Relaxed structures from a DFT study of interstitial Ag at the intrinsic stacking fault on (111) in Si (Fd-3m)

They can include metastable forms, forms that only their symmetry keeps from distorting, and reference structures, such as a clean host or a free molecule. Many lattices were held, and may come from another functional. Learned potentials proposed many of the starting structures, and made any amorphous part.

A periodic cell with the fault and no guest (Si), relaxed in r2SCAN:
{"group": "P-3m1", "cell": {"a": 3.847, "c": 25.168}, "sites": [["Si", "2c", 0, 0, 0.1404], ["Si", "2c", 0, 0, 0.234], ["Si", "2d", "1/3", "2/3", 0.2651], ["Si", "2d", "1/3", "2/3", 0.3587], ["Si", "2d", "1/3", "2/3", 0.5157], ["Si", "2d", "1/3", "2/3", 0.61], ["Si", "2d", "1/3", "2/3", 0.8908], ["Si", "2d", "1/3", "2/3", 0.9844]]}

A periodic cell with the fault and a point defect at one site (1 Ag and 192 Si atoms, charge +1), relaxed in r2SCAN:
193
Lattice="11.54 -6.6626 0 0 13.3252 0 0 0 25.1684" pbc="T T T"
Si 5.771 -3.331 2.332
Si 9.617 -3.331 2.334
Si 0 0.001 2.334
Si 3.847 0 2.332
Si 7.694 0 2.332
Si 1.923 3.331 2.334
Si 5.77 3.332 2.331
Si 9.617 3.332 2.332
Si 0 6.663 2.332
Si 3.847 6.663 2.331
Si 7.694 6.663 2.332
Si 1.923 9.995 2.332
Si 7.694 -4.441 3.114
Si 1.924 -1.11 3.114
Si 5.77 -1.11 3.112
Si 9.617 -1.11 3.114
Si 0 2.221 3.117
Si 3.847 2.221 3.114
Si 7.694 2.221 3.111
Si 1.924 5.553 3.113
Si 5.77 5.553 3.112
Si 9.617 5.553 3.114
Si 0 8.884 3.112
Si 3.847 8.884 3.111
Si 7.693 -4.441 5.467
Si 1.924 -1.111 5.467
Si 5.77 -1.11 5.466
Si 9.616 -1.109 5.467
Si 0 2.222 5.471
Si 3.848 2.222 5.467
Si 7.693 2.221 5.463
Si 1.925 5.554 5.467
Si 5.771 5.553 5.466
Si 9.617 5.552 5.467
Si 0.001 8.883 5.466
Si 3.847 8.884 5.463
Si 9.616 -5.553 6.248
Si 3.848 -2.222 6.246
Si 7.693 -2.219 6.247
Si 1.926 1.11 6.248
Si 5.772 1.111 6.246
Si 9.616 1.113 6.246
Si 0.001 4.445 6.248
Si 3.848 4.443 6.247
Si 7.693 4.441 6.246
Si 1.925 7.775 6.246
Si 5.769 7.774 6.246
Si 0.001 11.104 6.247
Si 7.689 -2.218 8.599
Si 1.926 1.108 8.601
Si 5.775 1.112 8.598
Si 9.613 1.115 8.598
Si 0 4.446 8.6
Si 3.851 4.444 8.599
Si 7.692 4.437 8.598
Si 1.927 7.777 8.598
Si 5.765 7.775 8.598
Si 9.613 7.771 8.601
Si 0 11.099 8.599
Si 3.848 11.099 8.598
Si 5.771 -3.333 9.391
Si 9.614 -3.33 9.374
Si 3.854 -0.004 9.376
Si 7.695 0.001 9.391
Si 1.925 3.333 9.374
Si 5.769 3.33 9.391
Si 9.616 3.334 9.391
Si 0 6.672 9.375
Si 3.845 6.663 9.391
Si 7.686 6.658 9.376
Si 1.925 9.996 9.391
Si 0 13.323 9.374
Si 9.597 -3.319 11.744
Si 3.904 -0.033 11.743
Si 1.943 3.343 11.744
Si 7.636 6.629 11.743
Si 0 6.73 11.742
Si -0.001 13.302 11.744
Si 7.701 0 11.763
Si 5.766 3.325 11.763
Si 9.613 3.338 11.763
Si 3.84 6.662 11.763
Si 1.927 10 11.763
Si 5.774 9.988 11.763
Si 1.989 1.071 12.525
Si 0 4.52 12.525
Si 9.549 7.735 12.526
Si 7.686 -2.217 12.566
Si 5.786 1.111 12.566
Si 9.609 1.124 12.566
Si 3.853 4.446 12.565
Si 7.685 4.427 12.566
Si 1.932 7.786 12.566
Si 5.754 7.774 12.566
Si 0 11.096 12.566
Si 3.854 11.091 12.566
Ag 0.001 2.222 13.756
Si 7.686 -2.217 14.938
Si 5.785 1.111 14.937
Si 9.607 1.124 14.937
Si 3.852 4.445 14.937
Si 7.685 4.428 14.937
Si 1.931 7.787 14.937
Si 5.753 7.773 14.937
Si -0.001 11.097 14.937
Si 3.854 11.09 14.937
Si 1.991 1.071 14.98
Si -0.001 4.521 14.981
Si 9.549 7.734 14.98
Si 7.699 -0.001 15.737
Si 5.766 3.326 15.737
Si 9.613 3.338 15.736
Si 3.839 6.662 15.737
Si 1.926 10.001 15.736
Si 5.773 9.988 15.737
Si 9.596 -3.319 15.756
Si 3.905 -0.034 15.758
Si 1.943 3.343 15.757
Si 7.635 6.629 15.757
Si 0 6.731 15.758
Si 0 13.302 15.757
Si 9.614 -3.331 18.108
Si 3.852 -0.005 18.106
Si 7.692 0 18.09
Si 11.539 0.007 18.107
Si 1.924 3.331 18.108
Si 5.77 3.33 18.09
Si 9.614 3.331 18.09
Si 3.845 6.663 18.09
Si 7.685 6.658 18.106
Si 1.923 9.993 18.09
Si 5.768 9.992 18.09
Si -0.001 13.323 18.108
Si 11.539 -4.442 18.88
Si 5.776 -1.115 18.881
Si 9.614 -1.107 18.878
Si 3.85 2.219 18.878
Si 7.692 2.22 18.874
Si 5.762 5.548 18.88
Si 9.613 5.548 18.878
Si 1.924 5.556 18.878
Si -0.001 8.891 18.88
Si 3.845 8.883 18.874
Si 7.688 8.882 18.878
Si 1.925 12.21 18.878
Si 1.924 -1.112 21.232
Si 5.771 -1.113 21.234
Si 9.615 -1.11 21.232
Si -0.001 2.22 21.234
Si 3.847 2.219 21.232
Si 7.692 2.22 21.228
Si 11.539 2.223 21.233
Si 5.766 5.55 21.233
Si 1.922 5.553 21.232
Si 9.614 5.551 21.232
Si 3.845 8.882 21.229
Si 7.691 8.882 21.232
Si 7.694 -2.223 22.014
Si 11.539 -2.221 22.012
Si 1.923 1.109 22.012
Si 5.771 1.109 22.012
Si 9.615 1.111 22.012
Si 3.844 4.44 22.014
Si 7.691 4.44 22.012
Si 1.922 7.774 22.012
Si 5.768 7.772 22.012
Si 9.615 7.772 22.013
Si -0.001 11.106 22.014
Si 3.847 11.102 22.013
Si 9.616 -5.553 24.366
Si 3.847 -2.222 24.366
Si 7.694 -2.222 24.367
Si 1.923 1.11 24.366
Si 5.77 1.11 24.366
Si 9.616 1.111 24.366
Si -0.001 4.442 24.366
Si 3.845 4.441 24.367
Si 7.692 4.441 24.366
Si 1.923 7.773 24.366
Si 5.769 7.773 24.366
Si -0.001 11.105 24.367
Si 5.77 -3.332 25.147
Si 9.617 -3.332 25.148
Si 0 0.001 25.148
Si 3.847 0 25.147
Si 7.693 0 25.147
Si 1.922 3.331 25.148
Si 5.769 3.331 25.146
Si 9.616 3.332 25.147
Si -0.001 6.663 25.146
Si 3.846 6.662 25.147
Si 7.693 6.662 25.147
Si 1.923 9.994 25.147

A periodic cell with the fault and a point defect at one site (1 Ag and 192 Si atoms, charge +1), relaxed in r2SCAN:
193
Lattice="11.54 -6.6626 0 0 13.3252 0 0 0 25.1684" pbc="T T T"
Ag 9.618 -5.55 1.544
Si 5.755 -3.32 2.326
Si 3.871 0.004 2.329
Si 7.682 0.02 2.329
Si 1.941 3.342 2.326
Si 5.763 3.312 2.329
Si 9.618 3.313 2.326
Si 0.016 6.683 2.329
Si 3.826 6.667 2.329
Si 1.934 9.975 2.329
Si 9.619 -3.2 2.381
Si 0.114 -0.063 2.38
Si 7.583 6.599 2.381
Si 5.781 -1.108 3.13
Si 3.846 2.215 3.13
Si 7.69 2.229 3.13
Si 1.917 5.555 3.13
Si 0.008 8.892 3.13
Si 3.852 8.877 3.13
Si 7.658 -4.418 3.156
Si 2.013 -1.159 3.162
Si 9.619 -1.008 3.162
Si 0.04 2.244 3.156
Si 5.685 5.504 3.163
Si 9.618 5.51 3.156
Si 7.695 -4.44 5.505
Si 1.935 -1.115 5.509
Si 5.773 -1.108 5.485
Si 9.619 -1.098 5.509
Si 0.004 2.223 5.505
Si 3.85 2.221 5.485
Si 7.694 2.222 5.485
Si 5.763 5.548 5.51
Si 1.926 5.555 5.485
Si 9.619 5.552 5.505
Si 0.004 8.884 5.485
Si 3.848 8.884 5.485
Si 9.62 -5.551 6.274
Si 3.859 -2.225 6.28
Si 7.693 -2.214 6.275
Si 1.932 1.111 6.275
Si 5.773 1.112 6.269
Si 9.619 1.123 6.28
Si 0.005 4.448 6.275
Si 3.839 4.437 6.28
Si 7.693 4.439 6.275
Si 1.926 7.775 6.269
Si 5.767 7.774 6.275
Si 0.006 11.101 6.275
Si 9.62 -5.551 8.627
Si 3.854 -2.222 8.63
Si 7.696 -2.218 8.627
Si 1.928 1.111 8.627
Si 5.773 1.112 8.622
Si 9.619 1.116 8.63
Si 0.003 4.445 8.627
Si 3.845 4.441 8.63
Si 7.695 4.442 8.627
Si 1.926 7.774 8.622
Si 5.771 7.774 8.627
Si 0.004 11.105 8.626
Si 5.776 -3.331 9.413
Si 9.62 -3.329 9.41
Si 0.004 0.001 9.41
Si 3.852 0.001 9.41
Si 7.696 0.003 9.41
Si 1.924 3.331 9.413
Si 5.771 3.331 9.41
Si 9.62 3.336 9.413
Si 0.003 6.666 9.41
Si 3.848 6.663 9.41
Si 7.695 6.663 9.409
Si 1.928 9.994 9.41
Si 5.774 -3.33 11.782
Si 9.62 -3.33 11.78
Si 0.003 0.001 11.78
Si 3.85 0.001 11.78
Si 7.696 0.002 11.78
Si 1.926 3.332 11.782
Si 5.773 3.332 11.78
Si 9.62 3.333 11.782
Si 0.004 6.664 11.78
Si 3.849 6.664 11.78
Si 7.697 6.664 11.78
Si 1.927 9.994 11.78
Si 9.62 -5.551 12.568
Si 3.849 -2.22 12.567
Si 7.697 -2.219 12.568
Si 1.927 1.111 12.568
Si 5.773 1.112 12.569
Si 9.619 1.111 12.567
Si 0.002 4.443 12.568
Si 3.85 4.443 12.567
Si 7.696 4.443 12.568
Si 1.926 7.774 12.569
Si 5.773 7.773 12.568
Si 0.004 11.105 12.568
Si 9.62 -5.551 14.939
Si 3.848 -2.219 14.936
Si 7.696 -2.219 14.938
Si 1.927 1.112 14.938
Si 5.773 1.112 14.939
Si 9.62 1.11 14.937
Si 0.003 4.443 14.938
Si 3.851 4.444 14.936
Si 7.696 4.443 14.938
Si 1.926 7.774 14.939
Si 5.773 7.774 14.938
Si 0.003 11.105 14.938
Si 5.771 -3.329 15.719
Si 9.62 -3.329 15.722
Si 0.004 0.001 15.722
Si 3.85 0.001 15.723
Si 7.696 0.001 15.723
Si 1.929 3.334 15.719
Si 5.773 3.333 15.723
Si 9.62 3.33 15.719
Si 0.003 6.664 15.724
Si 3.85 6.664 15.723
Si 7.696 6.664 15.722
Si 1.926 9.995 15.723
Si 5.767 -3.327 18.069
Si 9.619 -3.328 18.074
Si 0.004 0 18.074
Si 3.849 0.002 18.075
Si 7.695 0 18.076
Si 1.931 3.336 18.069
Si 5.773 3.332 18.075
Si 9.619 3.326 18.069
Si 0.003 6.663 18.076
Si 3.849 6.664 18.075
Si 7.694 6.663 18.074
Si 1.925 9.995 18.075
Si 7.69 -4.437 18.843
Si 0.008 2.225 18.843
Si 9.619 5.547 18.843
Si 1.927 -1.11 18.857
Si 5.771 -1.108 18.856
Si 9.619 -1.108 18.858
Si 3.85 2.223 18.856
Si 7.696 2.221 18.856
Si 1.927 5.554 18.856
Si 5.772 5.553 18.857
Si 0.003 8.883 18.856
Si 3.848 8.885 18.856
Si 7.675 -4.429 21.194
Si 1.928 -1.11 21.212
Si 5.769 -1.107 21.21
Si 9.619 -1.107 21.212
Si 0.022 2.234 21.194
Si 3.852 2.224 21.21
Si 7.695 2.219 21.21
Si 9.619 5.531 21.194
Si 1.928 5.556 21.21
Si 5.77 5.552 21.212
Si 0.002 8.881 21.21
Si 3.846 8.887 21.21
Si 9.619 -5.551 21.889
Si 3.85 -2.22 21.997
Si 7.693 -2.214 21.993
Si 1.931 1.111 21.993
Si 5.772 1.112 21.997
Si 9.619 1.113 21.997
Si 0.004 4.449 21.993
Si 3.848 4.443 21.997
Si 7.691 4.439 21.993
Si 1.926 7.775 21.997
Si 5.766 7.773 21.993
Si 0.006 11.101 21.993
Si 9.618 -5.551 24.218
Si 7.676 -2.207 24.347
Si 1.945 1.122 24.347
Si 7.694 4.421 24.347
Si 0.021 4.455 24.347
Si 5.752 7.785 24.347
Si 0.003 11.083 24.347
Si 3.847 -2.218 24.351
Si 5.771 1.112 24.352
Si 9.618 1.11 24.351
Si 3.85 4.444 24.352
Si 1.925 7.774 24.352
Si 5.767 -3.327 25.142
Si 9.618 -3.283 25.113
Si 0.042 -0.022 25.113
Si 3.855 -0.002 25.142
Si 7.695 0.009 25.142
Si 1.93 3.336 25.143
Si 5.766 3.329 25.142
Si 9.619 3.327 25.142
Si 7.655 6.64 25.113
Si 0.003 6.671 25.142
Si 3.842 6.661 25.142
Si 1.931 9.991 25.142

A periodic cell with the fault and a point defect at one site (1 Ag and 192 Si atoms, charge +1), relaxed in r2SCAN:
193
Lattice="11.54 -6.6626 0 0 13.3252 0 0 0 25.1684" pbc="T T T"
Si 5.773 -3.334 2.327
Si 9.62 -3.334 2.327
Si 0.004 -0.004 2.327
Si 3.849 -0.002 2.325
Si 7.696 -0.002 2.327
Si 1.928 3.329 2.327
Si 5.776 3.329 2.327
Si 9.621 3.327 2.327
Si 0.004 6.658 2.325
Si 3.852 6.661 2.327
Si 7.699 6.661 2.325
Si 1.928 9.989 2.327
Si 7.697 -4.444 3.107
Si 5.772 -1.112 3.106
Si 9.62 -1.113 3.107
Si 0.004 2.218 3.106
Si 3.852 2.219 3.107
Si 7.698 2.218 3.111
Si 1.929 5.55 3.107
Si 9.621 5.548 3.107
Si 5.777 5.551 3.106
Si 0.004 8.877 3.106
Si 3.851 8.881 3.111
Si 1.928 12.211 3.107
Si 5.767 -1.109 5.459
Si 9.618 -1.11 5.461
Si 0.004 2.218 5.459
Si 3.856 2.218 5.461
Si 7.697 2.218 5.466
Si 9.619 5.544 5.461
Si 1.93 5.553 5.461
Si 5.781 5.553 5.459
Si 0.004 8.872 5.459
Si 3.851 8.88 5.466
Si 7.693 8.881 5.461
Si 1.929 12.207 5.461
Si 7.691 -2.22 6.233
Si 1.929 1.106 6.231
Si 5.775 1.108 6.25
Si 9.62 1.107 6.25
Si 0.004 4.44 6.231
Si 3.858 4.443 6.233
Si 7.698 4.437 6.25
Si 1.929 7.77 6.25
Si 5.773 7.771 6.25
Si 9.619 7.769 6.232
Si 0.004 11.093 6.233
Si 3.851 11.1 6.25
Si 7.639 -2.191 8.582
Si 1.947 1.095 8.583
Si 5.77 1.113 8.603
Si 9.618 1.1 8.603
Si 7.704 4.439 8.603
Si 0.004 4.461 8.583
Si 3.909 4.472 8.582
Si 1.93 7.763 8.603
Si 5.778 7.775 8.603
Si 9.601 7.758 8.583
Si 0.004 11.033 8.582
Si 3.844 11.101 8.603
Si 9.554 -3.296 9.36
Si 3.857 -0.007 9.402
Si 7.69 0.01 9.403
Si 5.79 3.327 9.402
Si 9.612 3.314 9.403
Si 1.995 3.367 9.359
Si 0.004 6.666 9.402
Si 3.858 6.673 9.403
Si 7.691 6.655 9.402
Si 1.936 9.977 9.403
Si 5.758 9.99 9.402
Si 0.004 13.243 9.359
Ag 0.006 2.216 10.585
Si 9.554 -3.297 11.814
Si 3.858 -0.008 11.774
Si 7.691 0.01 11.774
Si 5.79 3.327 11.774
Si 9.612 3.314 11.774
Si 1.995 3.366 11.815
Si 0.004 6.667 11.774
Si 3.858 6.673 11.774
Si 7.691 6.655 11.774
Si 1.936 9.977 11.774
Si 5.759 9.989 11.774
Si 0.004 13.243 11.815
Si 7.64 -2.192 12.597
Si 1.947 1.095 12.596
Si 5.771 1.112 12.577
Si 9.618 1.1 12.577
Si 7.704 4.438 12.577
Si 0.004 4.461 12.595
Si 3.908 4.471 12.597
Si 1.93 7.763 12.577
Si 5.778 7.775 12.577
Si 9.601 7.758 12.595
Si 0.004 11.033 12.598
Si 3.844 11.101 12.577
Si 5.773 1.109 14.948
Si 9.62 1.105 14.948
Si 7.699 4.438 14.948
Si 1.929 7.768 14.948
Si 5.775 7.771 14.948
Si 3.849 11.1 14.948
Si 7.69 -2.22 14.964
Si 1.929 1.106 14.966
Si 0.004 4.44 14.966
Si 3.859 4.443 14.964
Si 9.619 7.768 14.966
Si 0.004 11.091 14.964
Si 9.618 -3.333 15.739
Si 3.855 -0.006 15.74
Si 7.696 0.002 15.741
Si 1.931 3.33 15.739
Si 5.78 3.326 15.742
Si 9.617 3.323 15.741
Si 0.004 6.664 15.74
Si 3.853 6.665 15.741
Si 7.693 6.656 15.74
Si 1.932 9.986 15.742
Si 5.769 9.989 15.741
Si 0.004 13.318 15.739
Si 9.619 -3.333 18.092
Si 3.852 -0.004 18.093
Si 7.697 -0.002 18.093
Si 1.929 3.329 18.092
Si 5.776 3.328 18.094
Si 9.62 3.327 18.094
Si 0.004 6.661 18.093
Si 3.851 6.661 18.094
Si 7.696 6.659 18.093
Si 1.928 9.989 18.094
Si 5.772 9.99 18.094
Si 0.004 13.32 18.092
Si 1.928 -1.114 18.872
Si 5.775 -1.114 18.874
Si 9.621 -1.112 18.872
Si 0.004 2.218 18.868
Si 3.852 2.217 18.872
Si 7.698 2.218 18.876
Si 5.773 5.549 18.874
Si 9.62 5.548 18.872
Si 1.928 5.55 18.872
Si 0.004 8.881 18.874
Si 3.851 8.88 18.876
Si 7.696 8.88 18.872
Si 7.697 -4.444 21.226
Si 1.927 -1.113 21.226
Si 5.774 -1.113 21.227
Si 9.621 -1.113 21.226
Si 0.004 2.218 21.223
Si 3.851 2.218 21.226
Si 7.697 2.218 21.229
Si 1.928 5.549 21.226
Si 5.774 5.549 21.228
Si 9.621 5.549 21.226
Si 0.004 8.881 21.228
Si 3.851 8.881 21.229
Si 9.621 -5.555 22.006
Si 3.851 -2.223 22.008
Si 7.698 -2.224 22.008
Si 1.927 1.108 22.006
Si 5.774 1.108 22.008
Si 9.621 1.107 22.008
Si 0.004 4.438 22.006
Si 3.851 4.439 22.008
Si 7.698 4.439 22.008
Si 1.927 7.77 22.008
Si 5.775 7.77 22.008
Si 0.004 11.102 22.008
Si 9.622 -5.554 24.36
Si 3.85 -2.223 24.361
Si 7.697 -2.223 24.361
Si 1.927 1.108 24.36
Si 5.774 1.108 24.361
Si 9.621 1.107 24.361
Si 0.004 4.438 24.359
Si 3.851 4.439 24.361
Si 7.698 4.439 24.361
Si 1.928 7.77 24.361
Si 5.775 7.771 24.361
Si 0.004 11.101 24.361
Si 5.774 -3.334 25.142
Si 9.621 -3.334 25.141
Si 0.004 -0.003 25.142
Si 3.85 -0.002 25.141
Si 7.697 -0.002 25.142
Si 1.928 3.329 25.141
Si 5.775 3.329 25.142
Si 9.621 3.328 25.142
Si 0.004 6.659 25.141
Si 3.851 6.66 25.142
Si 7.699 6.661 25.141
Si 1.928 9.991 25.142

A periodic cell with the fault and a point defect at one site (1 Ag and 192 Si atoms, charge +1), relaxed in r2SCAN:
193
Lattice="11.54 -6.6626 0 0 13.3252 0 0 0 25.1684" pbc="T T T"
Ag 3.845 2.22 0.771
Si 9.609 -3.33 2.338
Si 7.697 -0.004 2.338
Si 11.533 0.003 2.338
Si 9.621 3.333 2.338
Si 3.845 6.667 2.338
Si 7.697 6.665 2.338
Si 11.533 6.658 2.338
Si 1.921 9.986 2.338
Si 5.769 9.985 2.338
Si 3.846 -0.048 2.368
Si 1.881 3.353 2.368
Si 5.808 3.352 2.369
Si 11.519 -4.453 3.134
Si 5.788 -1.124 3.134
Si 9.617 -1.113 3.129
Si 7.712 2.209 3.134
Si 11.539 2.22 3.128
Si 9.613 5.549 3.129
Si 1.921 5.573 3.133
Si 5.769 5.572 3.134
Si 3.846 8.884 3.129
Si 7.692 8.882 3.128
Si 1.903 12.202 3.133
Si 3.845 2.219 3.264
Si 7.692 -4.442 5.483
Si 11.533 -4.441 5.488
Si 5.771 -1.117 5.488
Si 9.615 -1.11 5.483
Si 7.699 2.221 5.488
Si 1.918 5.556 5.488
Si 5.773 5.556 5.488
Si 9.617 5.552 5.484
Si -0.001 8.883 5.483
Si 3.846 8.882 5.483
Si 1.921 12.208 5.488
Si 3.846 2.22 5.592
Si 7.696 -2.224 6.27
Si 11.537 -2.22 6.268
Si 1.902 1.098 6.286
Si 5.789 1.098 6.286
Si 9.619 1.108 6.27
Si 7.695 4.442 6.268
Si 11.536 4.439 6.27
Si 3.846 4.464 6.286
Si 1.923 7.776 6.27
Si 5.77 7.776 6.27
Si 9.612 7.771 6.27
Si 3.846 11.101 6.268
Si 9.615 -5.552 8.623
Si 3.847 -2.221 8.621
Si 7.695 -2.221 8.622
Si 1.917 1.107 8.635
Si 5.776 1.107 8.635
Si 9.618 1.11 8.622
Si -0.001 4.443 8.621
Si 3.847 4.449 8.635
Si 7.694 4.443 8.621
Si 11.539 4.441 8.622
Si 1.923 7.775 8.622
Si 5.77 7.775 8.622
Si 5.771 -3.33 9.408
Si 9.617 -3.332 9.408
Si 3.847 -0.002 9.409
Si 7.699 -0.003 9.414
Si 1.922 3.333 9.409
Si 5.772 3.333 9.409
Si 9.616 3.331 9.408
Si 0.001 6.663 9.408
Si 3.847 6.67 9.414
Si 7.692 6.663 9.408
Si 11.534 6.66 9.414
Si 1.923 9.995 9.408
Si 5.771 -3.329 11.778
Si 9.618 -3.33 11.778
Si -0.001 0 11.782
Si 3.848 0 11.779
Si 7.696 0 11.782
Si 1.924 3.333 11.778
Si 5.772 3.333 11.779
Si 9.617 3.332 11.778
Si 0.001 6.664 11.778
Si 3.848 6.666 11.782
Si 7.694 6.664 11.778
Si 1.924 9.996 11.778
Si 9.616 -5.551 12.568
Si 3.847 -2.22 12.567
Si 7.694 -2.221 12.568
Si 1.924 1.112 12.566
Si 5.771 1.111 12.566
Si 9.619 1.112 12.568
Si 0 4.443 12.567
Si 3.847 4.443 12.566
Si 7.694 4.443 12.567
Si 1.923 7.775 12.568
Si 5.772 7.775 12.568
Si 0 11.104 12.568
Si 9.618 -5.55 14.937
Si 3.848 -2.22 14.938
Si 7.694 -2.22 14.937
Si 1.925 1.112 14.935
Si 5.77 1.112 14.935
Si 9.618 1.112 14.937
Si 0.001 4.443 14.937
Si 3.848 4.442 14.935
Si 7.695 4.443 14.938
Si 1.924 7.774 14.937
Si 5.772 7.774 14.937
Si 0.001 11.105 14.937
Si 5.771 -3.331 15.722
Si 9.617 -3.33 15.722
Si 0.002 0.002 15.719
Si 3.848 0.001 15.721
Si 7.693 0.002 15.719
Si 1.924 3.333 15.721
Si 5.771 3.333 15.721
Si 9.618 3.333 15.722
Si 0.001 6.664 15.722
Si 3.848 6.663 15.719
Si 7.695 6.665 15.722
Si 1.924 9.995 15.722
Si 5.771 -3.333 18.074
Si 9.615 -3.33 18.073
Si 0.003 0.002 18.07
Si 3.847 -0.001 18.074
Si 7.691 0.002 18.07
Si 11.539 0.002 18.073
Si 1.923 3.332 18.073
Si 5.771 3.332 18.074
Si 9.619 3.333 18.074
Si 3.847 6.66 18.07
Si 7.696 6.664 18.073
Si 1.924 9.992 18.073
Si 9.613 -1.107 18.849
Si 9.621 5.555 18.85
Si 3.847 8.879 18.849
Si 7.694 -4.441 18.857
Si 1.924 -1.112 18.852
Si 5.77 -1.112 18.852
Si -0.001 2.222 18.852
Si 3.847 2.222 18.852
Si 7.695 2.222 18.853
Si 1.922 5.554 18.852
Si 5.772 5.554 18.852
Si 0.001 8.884 18.857
Si 7.693 -4.442 21.211
Si 11.534 -4.442 21.206
Si 5.772 -1.116 21.206
Si 9.606 -1.105 21.201
Si 3.846 2.22 21.206
Si 7.698 2.22 21.206
Si 1.92 5.556 21.206
Si 5.772 5.556 21.206
Si 9.626 5.557 21.201
Si -0.001 8.883 21.211
Si 3.846 8.872 21.201
Si 1.92 12.209 21.206
Si 9.615 -5.552 21.996
Si 7.693 -2.223 21.996
Si 11.53 -2.216 21.972
Si 1.921 1.109 21.976
Si 5.771 1.109 21.976
Si 9.617 1.111 21.996
Si 3.846 4.443 21.976
Si 7.702 4.447 21.972
Si 1.922 7.773 21.996
Si 5.771 7.773 21.996
Si 0 11.103 21.997
Si 3.846 11.093 21.972
Si 11.451 -2.172 24.319
Si 1.884 1.088 24.325
Si 5.806 1.086 24.325
Si 3.844 4.484 24.325
Si 7.778 4.49 24.319
Si 3.845 11.002 24.319
Si 9.618 -5.546 24.351
Si 7.683 -2.223 24.351
Si 9.613 1.117 24.351
Si 1.917 7.765 24.351
Si 5.774 7.765 24.351
Si 0.007 11.102 24.351
Si 3.846 -0.131 25.101
Si 1.809 3.395 25.1
Si 5.88 3.394 25.1
Si 9.593 -3.335 25.151
Si 7.709 -0.011 25.154
Si 11.53 0.019 25.151
Si 9.637 3.328 25.151
Si 3.846 6.68 25.154
Si 7.701 6.681 25.151
Si 11.522 6.652 25.154
Si 1.908 9.975 25.151
Si 5.782 9.975 25.151
